Relaxed structures from a DFT study of a free-standing (010) film of 6 cation layers cut from monoclinic (P21/c) ZrO2; at +1.5% biaxial strain, bare

They can include metastable forms, forms that only their symmetry keeps from distorting, and reference structures, such as a clean host or a free molecule. Many lattices were held, and may come from another functional. Learned potentials proposed many of the starting structures, and made any amorphous part.

A bulk crystal (ZrO2), relaxed in r2SCAN+rVV10 with the lattice of the film's plane held:
{"group": "P2_1/c", "cell": {"a": 5.207, "b": 5.165, "c": 5.371, "beta": 99.13}, "sites": [["O", "4e", 0.0631, 0.6804, 0.3562], ["O", "4e", 0.4521, 0.2446, 0.4751], ["Zr", "4e", 0.2747, 0.5409, 0.7099]]}

A film (24 O and 12 Zr atoms), relaxed in r2SCAN+rVV10:
36
Lattice="5.2067 0 0 0.8526 5.3026 0 0 0 28.7" pbc="T T F"
O 2.601 0.002 7.02
O 0.432 2.63 7.018
Zr 1.53 1.329 8.048
Zr 4.545 3.961 8.045
O 0.013 0.003 8.819
O 3.032 2.636 8.838
O 5.633 2.736 9.623
O 3.521 5.267 9.601
Zr 4.119 1.265 10.425
Zr 1.911 4.021 10.426
O 0.619 0.586 11.349
O 3.243 2.792 11.543
O 3.237 0.264 12.09
O 0.868 3.416 12.112
Zr 1.743 1.615 12.853
Zr 4.437 3.895 13.28
O 5.197 1.904 13.935
O 2.793 2.86 14.244
O 2.366 0.209 14.456
O 5.623 4.556 14.766
Zr 4.01 1.245 15.421
Zr 2.17 4.267 15.847
O 0.442 0.766 16.588
O 3.664 2.917 16.61
O 2.817 0.143 17.157
O 1.045 3.239 17.351
Zr 1.485 1.372 18.274
Zr 4.545 3.919 18.275
O 5.207 0.088 19.077
O 3.095 2.619 19.099
O 0.439 2.657 19.882
O 3.459 5.29 19.862
Zr 4.119 1.313 20.655
Zr 1.956 3.984 20.652
O 3.029 2.659 21.68
O 0.86 5.287 21.682
